Relaxed structures from a DFT study of Rh(acac)3 adsorbed on Rh(111) precovered with 3.8 NH per nm²

They can include metastable forms and reference structures, such as a clean host or a free molecule. Learned potentials proposed many of the starting structures, and made any amorphous part.

A slab (C15H27N6O6Rh101), relaxed in rev-vdW-DF2 with the first 50 atoms held:
155
Lattice="13.4753 0 0 -6.7377 11.67 0 0 0 27.5" pbc="T T F"
Rh 0 1.556 6
Rh 2.695 1.556 6
Rh 5.39 1.556 6
Rh 8.085 1.556 6
Rh 10.78 1.556 6
Rh -1.347 3.89 6
Rh 1.348 3.89 6
Rh 4.043 3.89 6
Rh 6.738 3.89 6
Rh 9.433 3.89 6
Rh -2.695 6.224 6
Rh 0 6.224 6
Rh 2.695 6.224 6
Rh 5.39 6.224 6
Rh 8.085 6.224 6
Rh -4.043 8.558 6
Rh -1.347 8.558 6
Rh 1.348 8.558 6
Rh 4.043 8.558 6
Rh 6.738 8.558 6
Rh -5.39 10.892 6
Rh -2.695 10.892 6
Rh 0 10.892 6
Rh 2.695 10.892 6
Rh 5.39 10.892 6
Rh 1.348 0.778 8.2
Rh 4.043 0.778 8.2
Rh 6.738 0.778 8.2
Rh 9.433 0.778 8.2
Rh 12.128 0.778 8.2
Rh 0 3.112 8.2
Rh 2.695 3.112 8.2
Rh 5.39 3.112 8.2
Rh 8.085 3.112 8.2
Rh 10.78 3.112 8.2
Rh -1.347 5.446 8.2
Rh 1.348 5.446 8.2
Rh 4.043 5.446 8.2
Rh 6.738 5.446 8.2
Rh 9.433 5.446 8.2
Rh -2.695 7.78 8.2
Rh 0 7.78 8.2
Rh 2.695 7.78 8.2
Rh 5.39 7.78 8.2
Rh 8.085 7.78 8.2
Rh -4.043 10.114 8.2
Rh -1.347 10.114 8.2
Rh 1.348 10.114 8.2
Rh 4.043 10.114 8.2
Rh 6.738 10.114 8.2
Rh 2.697 0.003 10.327
Rh 6.732 2.332 10.329
Rh 2.697 4.666 10.336
Rh 10.778 4.667 10.331
Rh -0.002 9.339 10.335
Rh 5.389 9.334 10.336
Rh 5.388 0 10.4
Rh 8.073 0 10.381
Rh 1.354 2.332 10.382
Rh 4.041 2.332 10.401
Rh 9.427 2.341 10.38
Rh 12.123 2.336 10.357
Rh 0.003 4.676 10.373
Rh 5.383 4.659 10.377
Rh 8.089 4.662 10.379
Rh -1.345 7.002 10.376
Rh 1.344 7 10.371
Rh 4.043 7 10.378
Rh 6.73 7.004 10.354
Rh 9.433 6.999 10.358
Rh -5.391 9.342 10.38
Rh -2.695 9.345 10.384
Rh 2.693 9.342 10.378
Rh -6.733 11.668 10.38
Rh 4.038 11.664 10.353
Rh 10.777 1.512 12.526
Rh -0.038 1.582 12.534
Rh -0.002 6.225 12.497
Rh 5.42 6.209 12.511
Rh 8.045 6.25 12.528
Rh -4.048 8.511 12.54
Rh 2.695 10.933 12.52
Rh 2.69 1.546 12.617
Rh 8.131 1.539 12.626
Rh 5.407 1.575 12.604
Rh -1.317 3.871 12.613
Rh 1.309 3.866 12.627
Rh 4.024 3.894 12.604
Rh 6.742 3.932 12.617
Rh 9.444 3.903 12.61
Rh -2.7 6.265 12.628
Rh 2.694 6.276 12.637
Rh -1.389 8.546 12.616
Rh 1.396 8.535 12.629
Rh 4.015 8.546 12.643
Rh 6.771 8.554 12.623
Rh -5.399 10.893 12.605
Rh -2.706 10.899 12.62
Rh -0.011 10.876 12.607
Rh 5.396 10.924 12.617
N 6.776 2.354 13.805
N -2.663 4.68 13.807
N 2.669 4.686 13.808
N 0.009 9.3 13.802
N 5.399 9.346 13.804
N -4.071 11.657 13.833
H 6.774 2.349 14.832
H -2.652 4.668 14.835
H 2.67 4.667 14.835
H 0.01 9.315 14.83
H 5.448 9.362 14.836
H 11.539 1.266 14.922
H -4.138 11.638 14.861
H 5.325 6.564 15.219
H 6.823 5.587 15.306
H -2.614 7.802 15.383
H -0.391 1.924 15.501
H 8.793 6.772 15.567
H -2.519 9.569 15.625
C 12.094 1.582 15.833
C 6.189 6.297 15.854
C 8.322 7.618 16.07
C -2.845 8.621 16.079
H 11.537 2.412 16.289
C 6.934 7.537 16.263
C -4.312 8.694 16.409
O 6.525 11.359 16.591
C 12.219 0.415 16.768
H 5.787 5.814 16.761
O 6.187 8.442 16.793
H -2.278 8.483 17.016
O -4.658 9.768 17.022
C 11.194 0.198 17.708
H 10.356 0.893 17.668
Rh 7.008 9.912 17.898
C 4.389 10.86 18.677
O 5.292 9.985 18.93
O -5.746 11.408 19.02
O 7.562 8.434 19.135
H 2.666 9.778 19.334
H 2.45 11.553 19.369
C 3.161 10.738 19.544
C -5.154 11.185 20.133
H 2.754 1.307 20.17
C 8.181 8.672 20.23
H 9.111 6.751 20.401
H 3.456 10.726 20.603
C -4.923 9.933 20.727
C 2.061 0.765 20.829
H 1.204 1.43 21.013
C 8.514 7.434 21.023
H 7.583 6.907 21.281
H -4.399 9.94 21.681
H 2.56 0.545 21.779
H -4.41 7.665 21.942
